Relaxed structures from a DFT study of gaseous GeMe(CF3); name: methyl(trifluoromethyl)germanium

They can include metastable forms and fragments. An ion may have rearranged or come apart. Learned potentials proposed many of the starting structures.

The neutral form of GeMe(CF3) (2 C, 3 F, 1 Ge and 3 H atoms, singlet), relaxed in ωB97X-D3(BJ):
9
pbc="F F F"
Ge -1.189 -0.054 0.844
C 0.609 -0.825 1.085
H 0.805 -1.538 0.276
H 0.713 -1.331 2.045
H 1.366 -0.038 1.002
F -1.715 1.39 -1.602
C -0.681 0.783 -0.976
F -0.184 -0.123 -1.858
F 0.276 1.736 -0.815

The cation of GeMe(CF3) (2 C, 3 F, 1 Ge and 3 H atoms, charge +1, doublet), relaxed in ωB97X-D3(BJ):
9
pbc="F F F"
Ge -0.925 -0.067 0.66
C 0.704 -0.933 1.215
H 0.934 -1.68 0.445
H 0.612 -1.4 2.195
H 1.484 -0.162 1.215
F -1.889 1.441 -1.578
C -0.762 0.919 -1.158
F -0.311 0.016 -2.025
F 0.154 1.866 -0.97

The anion of GeMe(CF3) (2 C, 3 F, 1 Ge and 3 H atoms, charge -1, doublet), relaxed in ωB97X-D3(BJ):
9
pbc="F F F"
Ge -1.239 -0.088 0.85
C 0.642 -0.834 1.097
H 0.907 -1.526 0.29
H 0.696 -1.377 2.046
H 1.391 -0.034 1.116
F -1.741 1.441 -1.594
C -0.706 0.782 -0.971
F -0.246 -0.095 -1.933
F 0.295 1.731 -0.901
